Relaxed surfaces of InNaSrO3 (C2/m)

Miller indices refer to the conventional cell with roughly a = 5.9 Å, b = 10.3 Å, c = 5.8 Å, beta = 109.9°. A slab's termination, or an adsorbate's site, needn't be the most stable one. Unless it was free, the lattice is the bulk crystal's, which may come from another functional.

A (131) slab (10 In, 10 Na, 30 O and 10 Sr atoms), relaxed in r2SCAN:
60
Lattice="7.6335 0 0 -2.9482 8.9259 0 0 0 25.4063" pbc="T T F"
O 1.082 0.176 7.748
Sr 0.453 2.653 7.714
Sr 3.37 8.515 7.679
O 2.854 3.489 7.812
O -0.661 4.94 7.787
Na 3.381 1.097 7.904
Na 1.85 5.59 7.876
O 4.435 6.266 7.915
O 5.716 2.05 7.998
In 4.927 4.12 8.01
In -1.091 7.09 8.031
O 1.003 7.701 8.058
O 3.258 8.64 10.14
Na 1.039 0.386 10.2
Sr 2.575 3.337 10.244
O 4.973 3.974 10.194
O -1.013 7.169 10.207
O 3.618 1.051 10.306
In 5.732 1.871 10.274
O 0.218 2.524 10.341
Na -0.386 4.833 10.305
In 1.149 7.819 10.27
Sr 4.219 6.378 10.364
O 1.876 5.739 10.476
O 5.81 1.965 12.517
O 1.173 7.694 12.547
Sr 3.396 1.155 12.731
In 0.298 2.617 12.661
O 2.394 3.453 12.69
Na 4.912 4.113 12.703
O -0.204 4.772 12.716
In 1.893 5.608 12.745
Sr -1.206 7.071 12.676
Na 3.438 8.576 12.703
O 1.017 0.532 12.859
O 4.014 6.261 12.89
O 0.314 2.487 14.93
Sr 5.605 1.847 15.042
In 1.041 0.407 15.136
Na 2.577 3.393 15.101
O 1.972 5.701 15.066
In 4.092 6.355 15.132
O -1.428 7.175 15.1
O 3.203 1.056 15.2
O 4.851 4.252 15.213
Sr -0.385 4.889 15.162
Na 1.151 7.839 15.206
O 3.617 8.512 15.267
O 1.187 0.525 17.348
In 3.282 1.135 17.375
In 4.897 4.106 17.396
O 4.108 6.176 17.408
O 5.389 1.959 17.491
Na 0.34 2.635 17.53
Na -1.191 7.129 17.502
O 2.851 3.286 17.619
O -0.664 4.737 17.594
Sr 1.737 5.573 17.693
O 1.108 8.049 17.659
Sr 3.505 8.636 17.727

A (10-1) slab (10 In, 10 Na, 30 O and 10 Sr atoms), relaxed in r2SCAN:
60
Lattice="6.8689 0 0 0 10.1983 0 0 0 25.0774" pbc="T T F"
O 5.442 0 7.686
Sr 3.452 1.691 7.7
O 1.543 3.112 7.746
Na 0.057 5.099 7.699
Na 3.821 5.099 7.744
O 1.543 7.086 7.746
Sr 3.452 8.507 7.7
O 1.503 0 7.854
In 0.009 1.663 7.993
O 5.29 3.214 7.985
O 5.29 6.984 7.985
In 0.009 8.535 7.993
O 6.772 1.814 10.126
O 3.684 5.099 10.073
O 6.772 8.384 10.126
Na 1.854 0 10.174
Na 5.125 0 10.194
In 5.168 3.428 10.188
Sr 1.747 3.477 10.16
Sr 1.747 6.722 10.16
In 5.168 6.77 10.188
O 3.556 1.831 10.253
O 6.658 5.099 10.252
O 3.556 8.368 10.253
O 5.062 3.245 12.397
O 5.062 6.953 12.397
O 2.005 0 12.475
Sr 0.04 1.613 12.539
In 3.475 1.67 12.539
Na 0.04 5.099 12.539
Na 3.475 5.099 12.539
In 3.475 8.528 12.539
Sr 0.04 8.585 12.539
O 4.945 0 12.603
O 1.887 3.245 12.681
O 1.887 6.953 12.681
O 3.393 1.831 14.825
O 0.291 5.099 14.826
O 3.393 8.368 14.825
Na 1.825 0 14.883
Na 5.095 0 14.903
In 1.782 3.428 14.889
Sr 5.203 3.477 14.918
Sr 5.203 6.722 14.918
In 1.782 6.77 14.889
O 0.177 1.814 14.951
O 3.265 5.099 15.004
O 0.177 8.384 14.951
In 0.072 1.663 17.084
O 1.66 3.214 17.093
O 1.66 6.984 17.093
In 0.072 8.535 17.084
O 5.447 0 17.223
O 5.406 3.112 17.331
Na 3.129 5.099 17.333
O 5.406 7.086 17.331
O 1.507 0 17.391
Sr 3.498 1.691 17.378
Na 0.023 5.099 17.379
Sr 3.498 8.507 17.378
